Relaxed surfaces of LaYPb6 (Fm-3m)

Miller indices refer to the conventional cell with roughly a = 9.8 Å. A slab's termination, or an adsorbate's site, needn't be the most stable one. Unless it was free, the lattice is the bulk crystal's, which may come from another functional.

A (111) slab (2 La, 12 Pb and 2 Y atoms), relaxed in RPBE with the first 8 atoms held:
16
Lattice="7.0717 0 0 -3.5358 6.1243 0 0 0 24.301" pbc="T T F"
Pb 1.768 1.021 10.707
Pb 5.304 1.021 10.707
La 0 4.083 10.707
Pb 3.536 4.083 10.707
Y 0 0 13.594
Pb 3.536 0 13.594
Pb -1.768 3.062 13.594
Pb 1.768 3.062 13.594
Pb 0 2.03 7.71
Pb -1.778 5.109 7.71
Pb 1.778 5.109 7.71
Y 3.536 2.041 8.18
La 3.536 2.041 16.282
Pb 0 1.969 16.515
Pb -1.831 5.14 16.515
Pb 1.831 5.14 16.515

A (111) slab (2 La, 12 Pb and 2 Y atoms), relaxed in RPBE with the first 8 atoms held:
16
Lattice="7.0717 0 0 -3.5358 6.1243 0 0 0 24.301" pbc="T T F"
Pb 0 2.03 6.46
Pb -1.778 5.109 6.46
Pb 1.778 5.109 6.46
Y 3.536 2.041 6.93
Pb 1.768 1.021 9.457
Pb 5.304 1.021 9.457
La 0 4.083 9.457
Pb 3.536 4.083 9.457
Y 0 0 12.138
Pb -1.707 3.097 12.371
Pb 1.707 3.097 12.371
Pb 0 6.054 12.371
La 3.536 2.041 14.992
Pb 0 1.939 15.232
Pb -1.857 5.155 15.232
Pb 1.857 5.155 15.232

A (111) slab (2 La, 12 Pb and 2 Y atoms), relaxed in RPBE with the first 8 atoms held:
16
Lattice="7.0717 0 0 -3.5358 6.1243 0 0 0 24.301" pbc="T T F"
Pb 0 1.969 6.536
Pb -1.831 5.14 6.536
Pb 1.831 5.14 6.536
La 3.536 2.041 6.769
Y 0 0 9.457
Pb 3.536 0 9.457
Pb -1.768 3.062 9.457
Pb 1.768 3.062 9.457
La 0 4.083 12.218
Pb 1.69 0.976 12.368
Pb 5.381 0.976 12.368
Pb 3.536 4.173 12.368
Y 3.536 2.041 14.804
Pb 0 2.066 15.333
Pb -1.746 5.091 15.333
Pb 1.746 5.091 15.333

A (111) slab with H added as an adsorbate (1 H, 2 La, 12 Pb and 2 Y atoms), relaxed in RPBE with the first 8 atoms held:
17
Lattice="7.0717 0 0 -3.5358 6.1243 0 0 0 24.301" pbc="T T F"
Pb 0 1.969 6.536
Pb -1.831 5.14 6.536
Pb 1.831 5.14 6.536
La 3.536 2.041 6.769
Y 0 0 9.457
Pb 3.536 0 9.457
Pb -1.768 3.062 9.457
Pb 1.768 3.062 9.457
La 0.008 4.087 12.208
Pb 1.696 0.979 12.337
Pb 5.39 0.976 12.369
Pb 3.54 4.18 12.369
Y 3.485 2.012 14.943
Pb -0.028 1.99 15.247
Pb -1.826 5.105 15.247
Pb 1.827 5.138 15.251
H 3.047 1.759 16.876

A (111) slab with H added as an adsorbate (1 H, 2 La, 12 Pb and 2 Y atoms), relaxed in RPBE with the first 8 atoms held:
17
Lattice="7.0717 0 0 -3.5358 6.1243 0 0 0 24.301" pbc="T T F"
Pb 0 1.969 6.536
Pb -1.831 5.14 6.536
Pb 1.831 5.14 6.536
La 3.536 2.041 6.769
Y 0 0 9.457
Pb 3.536 0 9.457
Pb -1.768 3.062 9.457
Pb 1.768 3.062 9.457
La -0.009 4.084 12.22
Pb 5.375 0.988 12.323
Pb 3.545 4.191 12.322
Pb 1.689 0.996 12.382
Y 3.651 2.1 14.891
Pb 1.842 5.089 15.171
Pb -1.804 5.237 15.242
Pb -0.068 2.022 15.353
H 4.812 2.269 16.585

A (111) slab with H added as an adsorbate (1 H, 2 La, 12 Pb and 2 Y atoms), relaxed in RPBE with the first 8 atoms held:
17
Lattice="7.0717 0 0 -3.5358 6.1243 0 0 0 24.301" pbc="T T F"
Pb 0 1.969 6.536
Pb -1.831 5.14 6.536
Pb 1.831 5.14 6.536
La 3.536 2.041 6.769
Y 0 0 9.457
Pb 3.536 0 9.457
Pb -1.768 3.062 9.457
Pb 1.768 3.062 9.457
Pb 5.392 0.96 12.182
Pb 3.527 4.19 12.182
La -0.03 4.066 12.371
Pb 1.713 0.989 12.664
H -1.224 3.376 14.159
Y 4.098 2.366 14.742
Pb 2.308 5.416 15.158
Pb 0.545 2.207 15.655
Pb -1.352 5.493 15.655

A (111) slab with CO added as an adsorbate (1 C, 2 La, 1 O, 12 Pb and 2 Y atoms), relaxed in RPBE with the first 8 atoms held:
18
Lattice="7.0717 0 0 -3.5358 6.1243 0 0 0 24.301" pbc="T T F"
Pb 0 1.969 6.536
Pb -1.831 5.14 6.536
Pb 1.831 5.14 6.536
La 3.536 2.041 6.769
Y 0 0 9.457
Pb 3.536 0 9.457
Pb -1.768 3.062 9.457
Pb 1.768 3.062 9.457
La 0 4.084 12.216
Pb 1.68 0.971 12.332
Pb 5.393 0.971 12.333
Pb 3.536 4.187 12.332
Y 3.538 2.045 14.81
Pb 0.001 2.006 15.269
Pb -1.799 5.125 15.27
Pb 1.802 5.125 15.27
C 3.554 2.06 17.254
O 3.561 2.066 18.409

A (111) slab with CO added as an adsorbate (1 C, 2 La, 1 O, 12 Pb and 2 Y atoms), relaxed in RPBE with the first 8 atoms held:
18
Lattice="7.0717 0 0 -3.5358 6.1243 0 0 0 24.301" pbc="T T F"
Pb 0 2.03 6.46
Pb -1.778 5.109 6.46
Pb 1.778 5.109 6.46
Y 3.536 2.041 6.93
Pb 1.768 1.021 9.457
Pb 5.304 1.021 9.457
La 0 4.083 9.457
Pb 3.536 4.083 9.457
Y 0.017 0.01 12.114
Pb -1.675 3.116 12.358
Pb 1.72 3.122 12.355
Pb 0.028 6.054 12.353
La 3.6 2.08 15.032
Pb 0.047 1.994 15.18
Pb -1.786 5.17 15.177
Pb 1.9 5.18 15.178
C 4.523 2.643 17.484
O 4.891 2.866 18.555
